Relaxed surfaces of WC (P-6m2)

Miller indices refer to the conventional cell with roughly a = 2.9 Å, c = 2.8 Å. A slab's termination, or an adsorbate's site, needn't be the most stable one. Unless it was free, the lattice is the bulk crystal's, which may come from another functional.

A (10-10) slab (4 C and 4 W atoms), relaxed in RPBE with the first 4 atoms held:
8
Lattice="2.8568 0 0 0 2.9334 0 0 0 23.2079" pbc="T T F"
W 0 0 6.18
C 1.428 1.467 6.956
W 0 1.467 8.66
C 1.428 0 9.507
W 0 0 11.202
C 1.428 1.467 12.03
W 0 1.467 13.761
C 1.428 0 14.371

A (10-10) slab with H added as an adsorbate (20 C, 1 H and 20 W atoms), relaxed in RPBE with the first 20 atoms held:
41
Lattice="-5.7137 2.9334 0 -2.8568 -5.8667 0 0 0 23.2079" pbc="T T F"
W -5.714 -2.933 6.18
W -2.857 -2.933 6.18
W -5.714 0 6.18
W -2.857 0 6.18
W 0 0 6.18
C -4.285 -4.4 6.956
C -7.142 -1.467 6.956
C -4.285 -1.467 6.956
C -1.428 -1.467 6.956
C -4.285 1.467 6.956
W -2.857 -4.4 8.66
W -5.714 -1.467 8.66
W -2.857 -1.467 8.66
W -5.714 1.467 8.66
W -2.857 1.467 8.66
C -7.142 -2.933 9.507
C -4.285 -2.933 9.507
C -1.428 -2.933 9.507
C -4.285 0 9.507
C -1.428 0 9.507
W -8.569 -2.931 11.201
W -5.715 -2.936 11.201
W -2.856 -2.934 11.197
W -5.713 0 11.201
W -2.857 0.001 11.198
C -4.284 -4.4 12.022
C -7.14 -1.472 12.048
C -4.285 -1.466 12.025
C -1.427 -1.467 12.025
C -4.287 1.472 12.048
W -2.868 -4.391 13.746
W -5.697 -1.454 13.745
W -2.855 -1.467 13.742
W -5.726 1.454 13.746
W -2.842 1.458 13.746
C -4.307 -2.94 14.336
C -1.402 0.007 14.336
C -1.428 -2.927 14.36
C -4.28 -0.006 14.36
C -7.14 -2.933 14.578
H -7.138 -2.933 15.68

A (10-10) slab with H added as an adsorbate (20 C, 1 H and 20 W atoms), relaxed in RPBE with the first 20 atoms held:
41
Lattice="-5.7137 2.9334 0 -2.8568 -5.8667 0 0 0 23.2079" pbc="T T F"
C -7.142 -2.933 6.328
C -4.285 -2.933 6.328
C -1.428 -2.933 6.328
C -4.285 0 6.328
C -1.428 0 6.328
W -2.857 -4.4 6.94
W -5.714 -1.467 6.94
W -2.857 -1.467 6.94
W -5.714 1.467 6.94
W -2.857 1.467 6.94
C -4.285 -4.4 8.66
C -7.142 -1.467 8.66
C -4.285 -1.467 8.66
C -1.428 -1.467 8.66
C -4.285 1.467 8.66
W -5.714 -2.933 9.507
W -2.857 -2.933 9.507
W -5.714 0 9.507
W -2.857 0 9.507
W 0 0 9.507
C -7.142 -2.932 11.199
C -4.286 -2.931 11.201
C -1.428 -2.933 11.202
C -4.285 -0.002 11.201
C -1.429 -0.002 11.199
W -2.858 -4.401 12.046
W -5.712 1.468 12.046
W -2.857 1.467 12.036
W -5.711 -1.469 12.056
W -2.86 -1.464 12.056
C -4.285 -4.402 13.742
C -7.139 -1.486 13.743
C -1.432 -1.447 13.743
C -4.286 1.468 13.742
C -4.285 -1.467 13.789
W -5.705 -2.972 14.52
W -2.84 -2.95 14.547
W -5.73 0.017 14.547
W -2.866 0.039 14.52
W 0 0 14.511
H -1.428 -2.934 15.835

A (10-10) slab with S added as an adsorbate (20 C, 1 S and 20 W atoms), relaxed in RPBE with the first 20 atoms held:
41
Lattice="-5.7137 2.9334 0 -2.8568 -5.8667 0 0 0 23.2079" pbc="T T F"
C -7.142 -2.933 6.328
C -4.285 -2.933 6.328
C -1.428 -2.933 6.328
C -4.285 0 6.328
C -1.428 0 6.328
W -2.857 -4.4 6.94
W -5.714 -1.467 6.94
W -2.857 -1.467 6.94
W -5.714 1.467 6.94
W -2.857 1.467 6.94
C -4.285 -4.4 8.66
C -7.142 -1.467 8.66
C -4.285 -1.467 8.66
C -1.428 -1.467 8.66
C -4.285 1.467 8.66
W -5.714 -2.933 9.507
W -2.857 -2.933 9.507
W -5.714 0 9.507
W -2.857 0 9.507
W 0 0 9.507
C -7.143 -2.937 11.195
C -4.285 -2.933 11.202
C -1.428 -2.93 11.195
C -4.283 0.006 11.205
C -1.431 -0.006 11.205
W -2.863 -4.402 12.032
W -5.707 -1.465 12.032
W -2.857 -1.465 12.057
W -5.714 1.467 12.059
W -2.856 1.465 12.057
C -7.142 -1.467 13.621
C -4.275 -4.399 13.773
C -4.296 -1.468 13.773
C -1.425 -1.492 13.788
C -4.288 1.492 13.788
W -2.857 0 14.508
W -2.848 -5.832 14.559
W -2.846 -2.97 14.56
W -5.724 -2.897 14.56
W -5.722 -0.034 14.559
S -7.142 -1.467 16.207

A (10-10) slab with C added as an adsorbate (13 C and 12 W atoms), relaxed in RPBE with the first 12 atoms held:
25
Lattice="0 5.8667 0 -5.7137 -2.9334 0 0 0 20.6675" pbc="T T F"
C -4.285 -1.467 6.33
C -4.285 1.467 6.33
C -1.428 1.467 6.33
C -1.428 4.4 6.33
W -2.857 0 6.941
W 0 0 6.941
W -2.857 2.933 6.941
W 0 2.933 6.941
C -4.285 0 8.66
C -1.428 0 8.66
C -4.285 2.933 8.66
C -1.428 2.933 8.66
W -5.701 -1.467 9.492
W -2.858 -1.467 9.508
W -5.713 1.467 9.508
W -2.869 1.467 9.492
C -1.428 1.467 11.119
C -4.308 -1.467 11.235
C -4.263 1.467 11.235
C -1.428 4.4 11.22
W -2.854 0.003 11.975
W -0.002 0.003 11.975
W -2.854 2.93 11.975
W -0.002 2.93 11.975
C -1.428 1.467 12.752

A (10-10) slab with N added as an adsorbate (12 C, 1 N and 12 W atoms), relaxed in RPBE with the first 12 atoms held:
25
Lattice="0 5.8667 0 -5.7137 -2.9334 0 0 0 20.6675" pbc="T T F"
C -4.285 -1.467 6.33
C -4.285 1.467 6.33
C -1.428 1.467 6.33
C -1.428 4.4 6.33
W -2.857 0 6.941
W 0 0 6.941
W -2.857 2.933 6.941
W 0 2.933 6.941
C -4.285 0 8.66
C -1.428 0 8.66
C -4.285 2.933 8.66
C -1.428 2.933 8.66
W -5.708 -1.464 9.499
W -2.863 -1.47 9.499
W -5.708 1.464 9.499
W -2.863 1.47 9.499
C -1.428 1.462 11.143
C -1.428 4.405 11.143
C -4.284 -1.467 11.28
C -4.284 1.466 11.28
W -2.842 0 11.937
W -0.013 0 11.936
W -2.81 2.933 12.08
W -0.047 2.933 12.081
N -1.428 2.934 13.444

A (10-10) slab with C added as an adsorbate (21 C and 20 W atoms), relaxed in RPBE with the first 20 atoms held:
41
Lattice="-5.7137 2.9334 0 -2.8568 -5.8667 0 0 0 23.2079" pbc="T T F"
C -7.142 -2.933 6.328
C -4.285 -2.933 6.328
C -1.428 -2.933 6.328
C -4.285 0 6.328
C -1.428 0 6.328
W -2.857 -4.4 6.94
W -5.714 -1.467 6.94
W -2.857 -1.467 6.94
W -5.714 1.467 6.94
W -2.857 1.467 6.94
C -4.285 -4.4 8.66
C -7.142 -1.467 8.66
C -4.285 -1.467 8.66
C -1.428 -1.467 8.66
C -4.285 1.467 8.66
W -5.714 -2.933 9.507
W -2.857 -2.933 9.507
W -5.714 0 9.507
W -2.857 0 9.507
W 0 0 9.507
C -7.142 -2.933 11.202
C -4.285 -2.933 11.201
C -1.429 -2.933 11.202
C -4.286 0.007 11.204
C -1.428 -0.007 11.204
W -2.869 -4.405 12.042
W -5.702 -1.462 12.042
W -2.86 -1.465 12.055
W -5.714 1.467 12.055
W -2.853 1.465 12.055
C -7.142 -1.467 13.67
C -4.271 -4.427 13.765
C -1.452 -1.498 13.776
C -4.3 -1.44 13.765
C -4.261 1.497 13.776
W -5.701 -2.919 14.532
W -2.869 -2.948 14.532
W -5.716 0.007 14.529
W -2.857 0 14.525
W -5.712 2.927 14.529
C -7.142 -1.467 15.298

A (10-10) slab with O added as an adsorbate (20 C, 1 O and 20 W atoms), relaxed in RPBE with the first 20 atoms held:
41
Lattice="-5.7137 2.9334 0 -2.8568 -5.8667 0 0 0 23.2079" pbc="T T F"
C -7.142 -2.933 6.328
C -4.285 -2.933 6.328
C -1.428 -2.933 6.328
C -4.285 0 6.328
C -1.428 0 6.328
W -2.857 -4.4 6.94
W -5.714 -1.467 6.94
W -2.857 -1.467 6.94
W -5.714 1.467 6.94
W -2.857 1.467 6.94
C -4.285 -4.4 8.66
C -7.142 -1.467 8.66
C -4.285 -1.467 8.66
C -1.428 -1.467 8.66
C -4.285 1.467 8.66
W -5.714 -2.933 9.507
W -2.857 -2.933 9.507
W -5.714 0 9.507
W -2.857 0 9.507
W 0 0 9.507
C -7.139 -2.934 11.195
C -4.282 -2.929 11.203
C -1.428 -2.933 11.196
C -4.288 -0.005 11.203
C -1.432 0 11.195
W -2.861 -4.396 12.043
W -5.71 1.463 12.043
W -2.857 1.467 12.033
W -5.708 -1.463 12.06
W -2.862 -1.47 12.06
C -4.28 -4.396 13.735
C -7.135 -1.495 13.727
C -1.435 -1.439 13.727
C -4.291 1.462 13.735
C -4.285 -1.467 13.82
W -5.7 -2.991 14.52
W 0 0 14.481
W -2.871 0.057 14.52
W -2.829 -2.956 14.606
W -5.742 0.023 14.606
O -1.429 -2.933 16.004
